Relaxed structures: La0.5Bi0.5Al0.25Sc0.75O3/NaSbO3 on NaNbO3(001)

Each layer is strained to the substrate's lattice, and an alloy is one ordered cell. In a superlattice, the layers' middles were held while the interfaces relaxed.

A superlattice of the two layers (Al3Bi6La5Na13O72Sb13Sc8), relaxed in r2SCAN:
120
Lattice="5.492 0 0 0 5.492 0 0.0807 -0.0094 47.3267" pbc="T T T"
O 3.986 1.276 0.381
O 4.297 4 0.393
O 0.355 0.178 1.914
Bi 5.465 2.496 1.869
O 2.347 2.776 1.946
La 2.8 5.345 2.038
O 4.419 3.833 3.599
O 3.778 1.035 3.804
Sc 2.78 2.76 4.084
Sc 5.488 5.482 4.084
O 1.75 4.49 4.313
O 1.083 1.688 4.568
La 2.697 0.164 6.144
O 3.268 2.701 6.134
Bi 0.046 2.917 6.217
O 5.099 5.334 6.221
O 1.107 1.533 7.796
O 1.565 4.402 7.891
Sc 2.775 2.743 8.172
Al 0.029 5.489 8.172
O 3.985 1.083 8.452
O 4.444 3.953 8.547
O 0.457 0.156 10.117
Bi 5.5 2.554 10.113
O 2.271 2.789 10.2
La 2.845 5.318 10.189
O 4.474 3.803 11.747
O 3.802 1.01 11.972
Sc 2.79 2.741 12.257
Sc 0.044 5.487 12.257
O 1.778 4.472 12.542
O 1.106 1.678 12.768
La 2.735 0.164 14.326
O 3.309 2.693 14.315
Bi 0.08 2.927 14.402
O 5.123 5.326 14.398
O 1.125 1.53 15.991
O 1.578 4.396 16.037
Sc 2.822 2.749 16.337
Al 0.036 5.469 16.313
O 3.996 1.071 16.6
O 4.442 3.967 16.692
O 0.464 0.149 18.262
Bi 0.096 2.46 18.332
La 2.859 5.31 18.293
O 2.324 2.844 18.364
O 3.838 1.036 19.972
O 4.528 3.759 20.112
Sc 0.046 0.026 20.392
Sc 2.827 2.709 20.447
O 1.031 1.747 20.557
O 1.651 4.354 20.848
Bi 0.195 3.069 22.141
Na 2.778 0.156 22.375
O 3.236 2.57 22.512
O 5.094 5.389 22.513
O 1.641 4.283 24.005
O 1.232 1.559 24.052
Sb 0.049 -0.005 24.414
Sb 2.849 2.713 24.414
O 3.977 1.144 24.832
O 4.42 3.884 24.778
O 0.589 0.099 26.308
Na 5.532 2.539 26.332
O 2.323 2.868 26.309
Na 2.868 5.273 26.346
O 3.978 1.149 27.873
O 4.422 3.896 27.868
Sb 2.826 2.735 28.218
Sb 0.083 5.48 28.218
O 1.227 1.581 28.559
O 1.682 4.326 28.566
Na 2.786 0.184 30.133
O 3.317 2.614 30.122
Na 0.123 2.929 30.132
O 5.084 5.36 30.122
O 1.227 1.581 31.686
O 1.681 4.327 31.686
Sb 2.827 2.737 32.031
Sb 0.081 5.483 32.031
O 3.973 1.146 32.376
O 4.427 3.892 32.376
O 0.567 0.111 33.943
Na 5.53 2.543 33.943
O 2.341 2.857 33.943
Na 2.869 5.289 33.943
O 3.973 1.146 35.51
O 4.427 3.892 35.51
Sb 2.827 2.737 35.855
Sb 0.081 5.483 35.855
O 1.227 1.581 36.2
O 1.681 4.327 36.2
Na 2.784 0.184 37.767
O 3.313 2.616 37.767
Na 0.123 2.93 37.767
O 5.087 5.362 37.767
O 1.225 1.579 39.341
O 1.681 4.327 39.338
Sb 2.826 2.735 39.68
Sb 0.081 5.479 39.699
O 3.967 1.141 40.028
O 4.429 3.884 40.027
O 0.553 0.105 41.624
Na 5.53 2.536 41.612
O 2.34 2.856 41.588
Na 2.867 5.293 41.611
O 3.969 1.137 43.186
O 4.432 3.882 43.186
Sb 2.829 2.731 43.489
Sb 0.081 5.478 43.57
O 1.242 1.586 43.869
O 1.698 4.317 43.87
Na 2.838 0.145 45.412
O 3.316 2.619 45.409
Na 0.116 2.928 45.422
O 5.175 5.38 45.477
O 1.201 1.634 47.146
Al 0.146 -0.003 47.248
O 1.698 4.396 47.165
Sb 2.805 2.776 47.265
